Relaxed crystal structures

CaLaGaO4 (Pnma), relaxed in r2SCAN:
{"group": "Pnma", "cell": {"a": 11.805, "b": 6.864, "c": 5.343}, "sites": [["Ca", "4a", 0, 0, 0], ["La", "4c", 0.2799, 0.25, 0.9874], ["Ga", "4c", 0.0893, 0.25, 0.4315], ["O", "4c", 0.0902, 0.25, 0.7709], ["O", "4c", 0.4479, 0.25, 0.2264], ["O", "8d", 0.1611, 0.04, 0.2704]]}

Ca2LaYGa2O8 (P21/m), relaxed in r2SCAN:
{"group": "P2_1/m", "cell": {"a": 11.589, "b": 6.698, "c": 5.323, "beta": 89.84}, "sites": [["Ca", "2a", 0, 0, 0], ["Ca", "2d", 0.5, 0, 0.5], ["Y", "2e", 0.2803, 0.25, 0.9924], ["La", "2e", 0.7782, 0.25, 0.5045], ["Ga", "2e", 0.0989, 0.25, 0.4318], ["Ga", "2e", 0.5879, 0.25, 0.0597], ["O", "2e", 0.1017, 0.25, 0.7724], ["O", "2e", 0.591, 0.25, 0.7203], ["O", "2e", 0.4432, 0.25, 0.2155], ["O", "2e", 0.9534, 0.25, 0.282], ["O", "4f", 0.1697, 0.0401, 0.257], ["O", "4f", 0.6611, 0.0311, 0.2166]]}

Ca2LaYGa2O8 (P21/m), relaxed in HSEsol:
{"group": "P2_1/m", "cell": {"a": 11.501, "b": 6.637, "c": 5.277, "beta": 89.88}, "sites": [["Ca", "2a", 0, 0, 0], ["Ca", "2d", 0.5, 0, 0.5], ["Y", "2e", 0.2798, 0.25, 0.9928], ["La", "2e", 0.7778, 0.25, 0.5035], ["Ga", "2e", 0.099, 0.25, 0.4323], ["Ga", "2e", 0.5881, 0.25, 0.0593], ["O", "2e", 0.1022, 0.25, 0.7736], ["O", "2e", 0.5915, 0.25, 0.7192], ["O", "2e", 0.4434, 0.25, 0.2147], ["O", "2e", 0.9535, 0.25, 0.2826], ["O", "4f", 0.1698, 0.0398, 0.2574], ["O", "4f", 0.6614, 0.0311, 0.2168]]}

CaInGaO4 (Pnma), relaxed in r2SCAN:
{"group": "Pnma", "cell": {"a": 11.243, "b": 6.574, "c": 5.2}, "sites": [["In", "4a", 0, 0, 0], ["Ca", "4c", 0.2767, 0.25, 0.9876], ["Ga", "4c", 0.0889, 0.25, 0.4288], ["O", "4c", 0.0839, 0.25, 0.7773], ["O", "4c", 0.4412, 0.25, 0.2545], ["O", "8d", 0.1517, 0.0266, 0.2577]]}

CaInGaO4 (Pnma), relaxed in r2SCAN:
{"group": "Pnma", "cell": {"a": 10.925, "b": 6.432, "c": 5.261}, "sites": [["Ca", "4a", 0, 0, 0], ["In", "4c", 0.278, 0.25, -0.0049], ["Ga", "4c", 0.1028, 0.25, 0.4492], ["O", "4c", 0.1052, 0.25, 0.7911], ["O", "4c", 0.4455, 0.25, 0.1948], ["O", "8d", 0.1746, 0.0294, 0.2717]]}

CaInGaO4 (P4122), relaxed in r2SCAN:
{"group": "P4_122", "cell": {"a": 6.3, "c": 8.899}, "sites": [["Ca", "4a", 0, 0.2438, 0], ["In", "4b", 0.5, 0.2415, 0], ["Ga", "4c", 0.2586, 0.2586, 0.375], ["O", "8d", 0.0088, 0.2624, 0.2599], ["O", "8d", 0.5009, 0.2632, 0.2451]]}

CaScGaO4 (Pnma), relaxed in r2SCAN:
{"group": "Pnma", "cell": {"a": 9.354, "b": 3.067, "c": 10.77}, "sites": [["Ca", "4c", 0.7578, 0.25, 0.6552], ["Sc", "4c", 0.4134, 0.25, 0.1067], ["Ga", "4c", 0.4403, 0.25, 0.6104], ["O", "4c", 0.1943, 0.25, 0.1633], ["O", "4c", 0.1199, 0.25, 0.4732], ["O", "4c", 0.5302, 0.25, 0.7752], ["O", "4c", 0.4159, 0.25, 0.4317]]}

Ca2LaYGa2O8 (Pmc21), relaxed in r2SCAN:
{"group": "Pmc2_1", "cell": {"a": 6.712, "b": 5.325, "c": 11.553}, "sites": [["Ca", "4c", 0.2462, 0.7451, 0], ["Y", "2a", 0, 0.7448, 0.2779], ["La", "2b", 0.5, 0.7613, 0.7194], ["Ga", "2a", 0, 0.1822, 0.0926], ["Ga", "2b", 0.5, 0.3107, 0.9059], ["O", "2a", 0, 0.5218, 0.1022], ["O", "2b", 0.5, 0.971, 0.9117], ["O", "2a", 0, 0.9628, 0.445], ["O", "2b", 0.5, 0.5277, 0.5493], ["O", "4c", 0.2075, 0.0078, 0.1668], ["O", "4c", 0.2797, 0.4669, 0.8355]]}

Ca2LaYGa2O8 (Pmc21), relaxed in r2SCAN:
{"group": "Pmc2_1", "cell": {"a": 5.34, "b": 11.907, "c": 5.468}, "sites": [["Y", "2a", 0, 0.1086, 0.015], ["Ca", "2a", 0, 0.3916, 0.9802], ["La", "2b", 0.5, 0.6107, 0.0021], ["Ca", "2b", 0.5, 0.8982, 0.9752], ["Ga", "2a", 0, 0.7533, -0.0047], ["Ga", "2b", 0.5, 0.24, -0.0068], ["O", "2a", 0, 0.93, 0.9193], ["O", "2a", 0, 0.5828, 0.0477], ["O", "2b", 0.5, 0.4165, 0.9486], ["O", "2b", 0.5, 0.0791, 0.0505], ["O", "4c", 0.2462, 0.7753, 0.2445], ["O", "4c", 0.2445, 0.739, 0.739]]}
